Relaxed structures from a DFT study of the aqueous cleavage of the Si-O bond of Si(C3H7)(OH)2-OSiH3 (a cluster model of a low-k film or a silane's monolayer) by acid hydrolysis with H3O⁺; 3 further explicit waters

They can include metastable forms and fragments. Learned potentials proposed many of the starting structures.

The reactants' complex (3 C, 21 H, 7 O and 2 Si atoms, charge +1, singlet), relaxed in B3LYP-D4 in a continuum of water:
33
pbc="F F F"
C 0.525 1.481 -2.532
C -0.603 2.21 -1.8
C -1.746 1.295 -1.316
Si -1.297 -0.008 -0.084
O -0.465 -1.281 -0.778
O -0.323 0.502 1.136
O -2.641 -0.595 0.627
Si -3.295 -1.744 1.613
O 2.065 1.673 0.617
O 0.728 -1.483 2.76
O 1.576 -2.305 0.484
O 3.38 -0.625 -0.118
H 1.053 0.774 -1.873
H 1.272 2.195 -2.915
H 0.136 0.907 -3.39
H -0.187 2.762 -0.94
H -1.03 2.977 -2.469
H -2.218 0.788 -2.178
H -2.543 1.903 -0.853
H -0.783 -1.669 -1.608
H 0.528 0.966 0.929
H -4.706 -1.374 1.868
H -3.234 -3.069 0.95
H -2.548 -1.8 2.893
H 2.432 2.139 1.386
H 0.25 -0.721 2.353
H 1.996 2.346 -0.08
H 1.287 -2.087 1.446
H 0.039 -2.034 3.165
H 2.355 -1.655 0.256
H 0.797 -1.996 -0.081
H 2.998 0.248 0.146
H 4.201 -0.719 0.39

The products' complex (3 C, 21 H, 7 O and 2 Si atoms, charge +1, singlet), relaxed in B3LYP-D4 in a continuum of water:
33
pbc="F F F"
C 1.189 2.601 0.519
C -0.186 2.813 -0.116
C -1.363 2.282 0.726
Si -1.462 0.455 0.98
O -1.239 -0.309 -0.46
O -0.271 -0.165 1.968
O 1.259 -0.456 -1.441
Si 2.008 0.294 -2.721
O 0.705 -3.773 0.533
O -2.865 -0.01 1.706
O 1.711 -1.484 0.881
O -1.695 -2.976 -0.558
H 1.233 3.048 1.526
H 1.434 1.532 0.62
H 1.981 3.064 -0.09
H -0.207 2.345 -1.115
H -0.339 3.892 -0.287
H -2.32 2.581 0.261
H -1.359 2.755 1.726
H 1.332 -2.452 0.779
H -0.167 0.175 2.87
H 1.971 1.768 -2.573
H 1.35 -0.083 -3.996
H 3.407 -0.188 -2.702
H -0.195 -3.58 0.172
H -1.454 -1.278 -0.519
H 0.561 -4.272 1.353
H -3.705 0.328 1.362
H 0.303 -0.297 -1.224
H 1.004 -0.965 1.384
H 1.702 -1.086 -0.053
H -2.485 -3.239 -0.058
H -1.84 -3.319 -1.455

An intermediate (3 C, 21 H, 7 O and 2 Si atoms, charge +1, singlet), relaxed in B3LYP-D4 in a continuum of water:
33
pbc="F F F"
C -0.097 -1.844 2.744
C 0.145 -0.591 1.902
C 0.243 -0.894 0.396
Si 0.488 0.617 -0.658
O 1.003 2.054 -0.015
O 0.254 0.514 -2.303
O -1.229 1.246 -0.43
Si -1.702 2.797 0.075
O 2.403 0.096 -0.991
O -2.04 -0.607 -3.43
O -3.071 -0.297 -0.996
O 3.766 -0.787 1.056
H -0.166 -1.602 3.817
H 0.722 -2.571 2.613
H -1.035 -2.344 2.448
H -0.667 0.135 2.082
H 1.07 -0.094 2.242
H -0.693 -1.373 0.058
H 1.043 -1.628 0.212
H 1.951 2.221 0.073
H 0.997 0.164 -2.818
H -3.178 2.757 -0.008
H -1.162 3.813 -0.848
H -1.276 3.032 1.467
H 2.977 0.732 -1.452
H -2.031 0.552 -0.641
H 3.967 -1.734 0.979
H -1.186 -0.232 -3.113
H -1.828 -1.504 -3.731
H -3.027 -1.111 -0.47
H -2.812 -0.554 -1.927
H 3.239 -0.712 1.868
H 2.931 -0.253 -0.201
